Relaxed structures: Mo0.25W0.75Te2 on PtSeTe

In the stack, the two sheets are strained by up to about 3% to share a cell.

The stack (Mo4Pt13Se13Te45W12), relaxed in r2SCAN+rVV10:
87
Lattice="13.9961 0 0 6.9981 12.121 0 0 0 24.2068" pbc="T T F"
Se 8.074 0.311 7.024
Se 4.306 1.246 7.024
Se 14.535 2.177 7.025
Se 10.765 3.107 7.024
Se 6.998 4.041 7.022
Se 3.231 4.974 7.024
Se 13.457 5.904 7.024
Se 9.689 6.836 7.023
Se 5.923 7.769 7.023
Se 16.15 8.702 7.024
Se 12.38 9.635 7.024
Se 8.614 10.566 7.024
Se 18.841 11.498 7.024
Pt 0 0 8.314
Pt 10.228 0.933 8.314
Pt 6.461 1.867 8.312
Pt 2.692 2.798 8.315
Pt 12.919 3.729 8.315
Pt 9.15 4.662 8.312
Pt 5.384 5.593 8.312
Pt 15.612 6.526 8.312
Pt 11.841 7.459 8.311
Pt 8.074 8.391 8.313
Pt 18.304 9.322 8.312
Pt 14.534 10.256 8.31
Pt 10.766 11.19 8.313
Te 2.154 0.625 9.704
Te 12.381 1.553 9.705
Te 8.616 2.489 9.704
Te 4.848 3.421 9.706
Te 15.07 4.35 9.704
Te 11.298 5.285 9.703
Te 7.535 6.216 9.707
Te 17.766 7.142 9.702
Te 13.993 8.079 9.694
Te 10.224 9.016 9.7
Te 6.461 9.942 9.705
Te 16.692 10.874 9.698
Te 12.923 11.816 9.696
Te 3.808 2.189 13.592
Te 7.302 2.186 13.589
Te 10.804 2.19 13.591
Te 14.307 2.188 13.587
Te 5.556 5.224 13.584
Te 9.061 5.22 13.585
Te 12.559 5.222 13.591
Te 16.062 5.226 13.591
Te 7.31 8.25 13.589
Te 10.811 8.242 13.595
Te 14.309 8.252 13.606
Te 17.806 8.254 13.593
Te 9.056 11.278 13.59
Te 12.556 11.278 13.6
Te 16.048 11.285 13.598
Te 19.555 11.284 13.589
Mo 0.31 0.17 15.406
W 3.807 0.165 15.409
Mo 7.305 0.171 15.412
W 10.806 0.166 15.408
W 2.055 3.204 15.406
W 5.56 3.204 15.406
W 9.052 3.202 15.406
W 12.561 3.202 15.407
Mo 3.811 6.233 15.408
W 7.309 6.225 15.405
Mo 10.808 6.227 15.409
W 14.308 6.225 15.411
W 5.556 9.265 15.407
W 9.062 9.261 15.408
W 12.552 9.261 15.414
W 16.061 9.265 15.414
Te 3.809 2.191 17.221
Te 7.307 2.189 17.225
Te 10.807 2.191 17.221
Te 14.306 2.187 17.224
Te 5.557 5.222 17.223
Te 9.059 5.221 17.224
Te 12.554 5.221 17.225
Te 16.059 5.222 17.225
Te 10.806 8.247 17.226
Te 17.807 8.248 17.226
Te 7.308 8.25 17.22
Te 14.307 8.25 17.224
Te 9.055 11.282 17.225
Te 12.558 11.283 17.227
Te 16.053 11.284 17.227
Te 19.557 11.283 17.224
